AgAu3Hg2O8 (P-1)

This crystal was modelled from Ag2HgO4 (I41/a; itself a constructed crystal) by replacing 75% of the Ag by Au in an ordered pattern.

VASP relaxed the cell in r2SCAN, with PBE PAW potentials (O, Ag, Au, Hg), a 520 eV cutoff, Gaussian smearing of 0.02 eV. That geometry also served for the hybrid HSE06 (VASP). A copy was also relaxed with PBEsol (VASP).

Computing times, on virtual CPUs of a shared Intel Xeon server
Method | k-points | One run
r2SCAN (VASP) | 6×6×6 | 4 min on 12 CPUs
PBEsol (VASP) | 6×6×6 | 4 min on 6 CPUs
mBJ (VASP) | 6×6×6 | 5.5 min on 8 CPUs
HSE12 (VASP) | 3×3×3 | 18 min on 16 CPUs
HSE06 (VASP) | 3×3×3 | 19 min on 16 CPUs
One run is the wall time to compute the 14-atom cell from scratch, at fixed geometry with those k-points, plus any analysis of its bands, orbitals and charges, which differs between methods. Semilocal runs correct the energies, forces and stresses of HSE12 (VASP) and HSE06 (VASP) for a coarse k-mesh, and a single run's time leaves them out.

Spin-orbit coupling is left out of the properties listed below, though the crystal holds Hg. The HSE06 k-mesh is coarse, which can put its gap about 0.05 eV off.

The crystal is triclinic, P-1 (No. 2), with a = 6.003 Å, b = 6.026 Å, c = 6.630 Å, α = 116.8°, β = 116.4°, γ = 90.6°. Its sites are O 2i (0.007, 0.128, 0.339), 2i (0.786, 0.491, 0.158), 2i (0.329, 0.710, 0.342), 2i (0.373, 0.168, 0.162); Au 1a (0, 0, 0), 1c (0, 1/2, 0), 1h (1/2, 1/2, 1/2); Ag 1g (0, 1/2, 1/2); Hg 2i (0.374, 0.128, 0.751).

Band gap (eV): r2SCAN gives 0.79, HSE06 gives 1.80, PBEsol gives 0.60
Formation energy (eV/atom): r2SCAN gives −0.289, PBEsol gives −0.278
Volume per atom (Å³): r2SCAN gives 13.21, PBEsol gives 13.02
Harmonic-mean electron mass (m_e): r2SCAN gives 1.350, PBEsol gives 1.320
Harmonic-mean hole mass (m_e): r2SCAN gives 2.56

In r2SCAN the gap is indirect; the valence edge is mainly O p and Au d; the conduction edge is mainly O p and Ag d.

At 0 K, the machine-learned potential MACE-MPA-0 finds no imaginary vibration at the zone centre. Its r2SCAN energy of mixing from Ag2HgO4 and Au2HgO4 in the I41/a structure is −4 meV/atom.